Relaxed structures from a DFT study of perovskite SrTiO3 with 2 Y for Sr and 1 Sr vacancy in 4 formula units; lowest arrangement found, stress-free

They can include metastable forms, forms that only their symmetry keeps from distorting, and reference structures, such as a clean host or a free molecule. Many lattices were held, and may come from another functional. Learned potentials proposed many of the starting structures, and made any amorphous part.

A crystal, started in the perovskite structure (SrTi4Y2O12), relaxed in PBEsol with the lattice free:
{"group": "Pm", "cell": {"a": 5.312, "b": 7.684, "c": 5.442, "beta": 90.62}, "sites": [["O", "1a", 0.0935, 0, 0.5285], ["O", "1a", 0.4185, 0, 0.0334], ["O", "1b", 0.5494, 0.5, 0.9836], ["O", "1b", 0.9508, 0.5, 0.5029], ["O", "2c", 0.194, 0.2603, 0.8118], ["O", "2c", 0.2941, 0.2702, 0.2973], ["O", "2c", 0.7117, 0.1867, 0.7221], ["O", "2c", 0.7922, 0.1972, 0.2156], ["Sr", "1b", 0.0124, 0.5, 0.0286], ["Ti", "2c", 0.0219, 0.259, 0.4928], ["Ti", "2c", 0.5047, 0.2549, 0.9819], ["Y", "1a", 0.5146, 0, 0.4402], ["Y", "1a", 0.9969, 0, 0.9467]]}

A crystal, started in the perovskite structure (SrTi4Y2O12), relaxed in r2SCAN+rVV10 with the lattice free:
{"group": "Pm", "cell": {"a": 5.325, "b": 7.7, "c": 5.441, "beta": 90.57}, "sites": [["O", "1a", 0.0912, 0, 0.5256], ["O", "1a", 0.42, 0, 0.0336], ["O", "1b", 0.5486, 0.5, 0.9821], ["O", "1b", 0.9487, 0.5, 0.5046], ["O", "2c", 0.1957, 0.2597, 0.8102], ["O", "2c", 0.2939, 0.2714, 0.2974], ["O", "2c", 0.7126, 0.1878, 0.723], ["O", "2c", 0.7925, 0.1985, 0.2156], ["Sr", "1b", 0.0114, 0.5, 0.0264], ["Ti", "2c", 0.0216, 0.2597, 0.4927], ["Ti", "2c", 0.5044, 0.2557, 0.9825], ["Y", "1a", 0.5145, 0, 0.4431], ["Y", "1a", 0.9974, 0, 0.9488]]}

A crystal, started in the perovskite structure (SrTi4Y2O12), relaxed in LDA with the lattice free:
{"group": "Pm", "cell": {"a": 5.263, "b": 7.63, "c": 5.385, "beta": 90.43}, "sites": [["O", "1a", 0.0931, 0, 0.5268], ["O", "1a", 0.42, 0, 0.0313], ["O", "1b", 0.5501, 0.5, 0.9832], ["O", "1b", 0.9497, 0.5, 0.5044], ["O", "2c", 0.1938, 0.2601, 0.8116], ["O", "2c", 0.2946, 0.2698, 0.296], ["O", "2c", 0.7134, 0.1864, 0.7205], ["O", "2c", 0.7922, 0.1974, 0.215], ["Sr", "1b", 0.0132, 0.5, 0.03], ["Ti", "2c", 0.0195, 0.2588, 0.4945], ["Ti", "2c", 0.5045, 0.2552, 0.9836], ["Y", "1a", 0.514, 0, 0.4411], ["Y", "1a", 0.9971, 0, 0.9475]]}
